Relaxed structures: Fm-3m SrO(100) on P4mm PbTiO3(100)

5 cells of SrO(100) on 4 of PbTiO3(100), with [031] along [010]; the film is strained by +1.5% and −4.3% in the plane and +1.0% along its normal. The learned potential PET-MAD placed the film on the substrate, for up to three pairs of terminations. DFT then relaxed up to 6 Å on each side of the interface, with the rest of the substrate held and the rest of the film rigid, and the same atoms of each slab alone.

The strained slab of Fm-3m SrO(100) alone (35 O and 35 Sr atoms), relaxed in r2SCAN+rVV10:
70
Lattice="7.7907 0 0 0 8.2659 0 0 0 28.8" pbc="T T F"
Sr 4.129 0.157 6.645
Sr 7.245 1.81 6.645
Sr 2.571 3.463 6.645
Sr 5.687 5.117 6.645
Sr 1.013 6.77 6.645
O 1.792 0.982 6.709
O 4.908 2.635 6.709
O 0.233 4.288 6.709
O 3.35 5.941 6.709
O 6.466 7.594 6.709
O 4.129 0.157 9.186
Sr 1.792 0.984 9.213
O 7.245 1.81 9.186
Sr 4.908 2.637 9.213
O 2.571 3.463 9.186
Sr 0.234 4.29 9.213
O 5.687 5.117 9.186
Sr 3.35 5.944 9.213
O 1.013 6.77 9.186
Sr 6.466 7.597 9.213
Sr 4.13 0.158 11.801
O 1.793 0.985 11.801
Sr 7.246 1.811 11.801
O 4.909 2.638 11.801
Sr 2.572 3.465 11.801
O 0.235 4.291 11.801
Sr 5.688 5.118 11.801
O 3.351 5.944 11.801
Sr 1.014 6.771 11.801
O 6.467 7.598 11.801
O 4.13 0.158 14.4
Sr 1.793 0.985 14.4
O 7.246 1.811 14.4
Sr 4.909 2.638 14.4
O 2.572 3.465 14.4
Sr 0.235 4.291 14.4
O 5.688 5.118 14.4
Sr 3.351 5.944 14.4
O 1.014 6.771 14.4
Sr 6.467 7.598 14.4
Sr 4.13 0.158 16.999
O 1.793 0.985 16.999
Sr 7.246 1.811 16.999
O 4.909 2.638 16.999
Sr 2.572 3.465 16.999
O 0.235 4.291 16.999
Sr 5.688 5.118 16.999
O 3.351 5.944 16.999
Sr 1.014 6.771 16.999
O 6.467 7.598 16.999
O 4.129 0.156 19.595
Sr 1.792 0.987 19.598
O 7.245 1.81 19.595
Sr 4.909 2.64 19.598
O 2.57 3.463 19.595
Sr 0.234 4.293 19.598
O 5.687 5.116 19.595
Sr 3.351 5.946 19.598
O 1.012 6.769 19.595
Sr 6.467 7.6 19.598
O 1.79 0.978 22.094
O 4.907 2.631 22.094
O 0.232 4.284 22.094
O 3.349 5.937 22.094
O 6.465 7.591 22.094
Sr 4.129 0.156 22.172
Sr 7.245 1.809 22.172
Sr 2.571 3.462 22.172
Sr 5.687 5.116 22.172
Sr 1.013 6.769 22.172

The interface (95 O, 20 Pb, 35 Sr and 20 Ti atoms), relaxed in r2SCAN+rVV10:
170
Lattice="7.7907 0 0 0 8.2659 0 0 0 50.4" pbc="T T F"
O 0.003 2.51 7.283
O 3.898 2.51 7.283
O 0.003 6.643 7.283
O 3.898 6.643 7.283
O 1.948 0.468 7.393
O 5.844 0.468 7.393
O 1.948 4.601 7.393
O 5.844 4.601 7.393
Ti 1.945 2.236 7.472
Ti 5.841 2.236 7.472
Ti 1.945 6.369 7.472
Ti 5.841 6.369 7.472
Pb 0 0.076 9.136
Pb 3.895 0.076 9.136
Pb 0 4.209 9.136
Pb 3.895 4.209 9.136
O 1.948 2.512 9.281
O 5.843 2.512 9.281
O 1.948 6.645 9.281
O 5.843 6.645 9.281
O 1.946 0.462 11.247
O 5.841 0.462 11.247
O 0.001 2.549 11.244
O 3.896 2.549 11.244
O 1.946 4.594 11.247
O 5.841 4.594 11.247
O 0.001 6.682 11.244
O 3.896 6.682 11.244
Ti 1.941 2.227 11.267
Ti 5.837 2.227 11.267
Ti 1.941 6.36 11.267
Ti 5.837 6.36 11.267
Pb 0 0.016 13.181
Pb 3.895 0.016 13.181
O 1.948 2.542 13.181
O 5.843 2.542 13.181
Pb 0 4.149 13.181
Pb 3.895 4.149 13.181
O 1.948 6.676 13.181
O 5.843 6.676 13.181
O 1.948 0.443 15.128
O 5.843 0.443 15.128
Ti 1.948 2.231 15.128
Ti 5.843 2.231 15.128
O 0 2.542 15.128
O 3.895 2.542 15.128
O 1.948 4.576 15.128
O 5.843 4.576 15.128
Ti 1.948 6.364 15.128
Ti 5.843 6.364 15.128
O 0 6.676 15.128
O 3.895 6.676 15.128
Pb 0 0.016 17.076
Pb 3.895 0.016 17.076
O 1.948 2.542 17.076
O 5.843 2.542 17.076
Pb 0 4.149 17.076
Pb 3.895 4.149 17.076
O 1.948 6.676 17.076
O 5.843 6.676 17.076
O 1.948 0.443 19.024
O 5.843 0.443 19.024
Ti 1.948 2.231 19.024
Ti 5.843 2.231 19.024
O 0 2.542 19.024
O 3.895 2.542 19.024
O 1.948 4.576 19.024
O 5.843 4.576 19.024
Ti 1.948 6.364 19.024
Ti 5.843 6.364 19.024
O 0 6.676 19.024
O 3.895 6.676 19.024
Pb 3.87 4.176 20.924
Pb 7.762 4.176 20.945
O 1.908 2.554 20.966
O 5.838 2.619 20.957
O 1.936 6.644 20.957
O 5.89 6.649 20.967
Pb 3.931 8.223 20.95
Pb 7.786 8.223 20.96
O 5.766 0.457 22.783
O 3.934 6.586 22.843
O 1.944 0.398 22.926
Ti 1.929 2.181 22.895
Ti 5.769 2.219 22.877
O 7.749 2.523 22.949
O 3.849 2.566 22.869
O 1.969 4.538 22.961
Ti 2.034 6.356 22.951
O 0.049 6.726 22.97
O 5.937 4.612 23.117
Ti 5.852 6.427 23.064
O 5.687 2.387 24.832
O 1.933 2.473 24.827
Pb 7.517 3.798 24.79
Pb 3.468 4.189 24.762
O 2.086 6.549 24.847
Pb 0.373 8.053 24.84
Pb 4.196 0.407 24.921
O 5.887 6.997 24.859
O 4.173 0.745 27.385
Sr 1.812 1.731 27.418
Sr 3.354 6.517 27.443
Sr 5.057 3.267 27.537
O 2.66 4.121 27.583
O 1.012 7.472 27.639
Sr 6.472 8.156 27.62
O 7.349 2.539 27.68
Sr 0.295 5.026 27.707
O 5.722 5.705 27.773
Sr 4.151 0.794 30.12
O 1.858 1.649 30.126
O 4.952 3.23 30.122
Sr 2.638 4.103 30.131
O 3.376 6.602 30.103
Sr 1.068 7.459 30.149
O 6.487 8.246 30.124
Sr 7.308 2.455 30.154
O 0.296 4.959 30.167
Sr 5.702 5.748 30.183
O 4.172 0.805 32.734
Sr 1.835 1.631 32.734
O 7.288 2.458 32.734
Sr 4.951 3.285 32.734
O 2.614 4.111 32.734
Sr 0.277 4.938 32.734
O 5.73 5.764 32.734
Sr 3.393 6.591 32.734
O 1.056 7.418 32.734
Sr 6.509 8.244 32.734
Sr 4.172 0.805 35.333
O 1.835 1.631 35.333
Sr 7.288 2.458 35.333
O 4.951 3.285 35.333
Sr 2.614 4.111 35.333
O 0.277 4.938 35.333
Sr 5.73 5.764 35.333
O 3.393 6.591 35.333
Sr 1.056 7.418 35.333
O 6.509 8.244 35.333
O 4.172 0.805 37.932
Sr 1.835 1.631 37.932
O 7.288 2.458 37.932
Sr 4.951 3.285 37.932
O 2.614 4.111 37.932
Sr 0.277 4.938 37.932
O 5.73 5.764 37.932
Sr 3.393 6.591 37.932
O 1.056 7.418 37.932
Sr 6.509 8.244 37.932
Sr 4.172 0.807 40.531
O 1.833 1.629 40.528
Sr 7.288 2.46 40.531
O 4.95 3.283 40.528
Sr 2.614 4.113 40.531
O 0.275 4.936 40.528
Sr 5.73 5.766 40.531
O 3.392 6.589 40.528
Sr 1.056 7.42 40.531
O 6.508 8.242 40.528
O 4.17 0.798 43.027
O 7.286 2.451 43.027
O 2.611 4.104 43.027
O 5.728 5.758 43.027
O 1.053 7.411 43.027
Sr 1.834 1.629 43.105
Sr 4.95 3.282 43.105
Sr 0.276 4.936 43.105
Sr 3.392 6.589 43.105
Sr 6.508 8.242 43.105
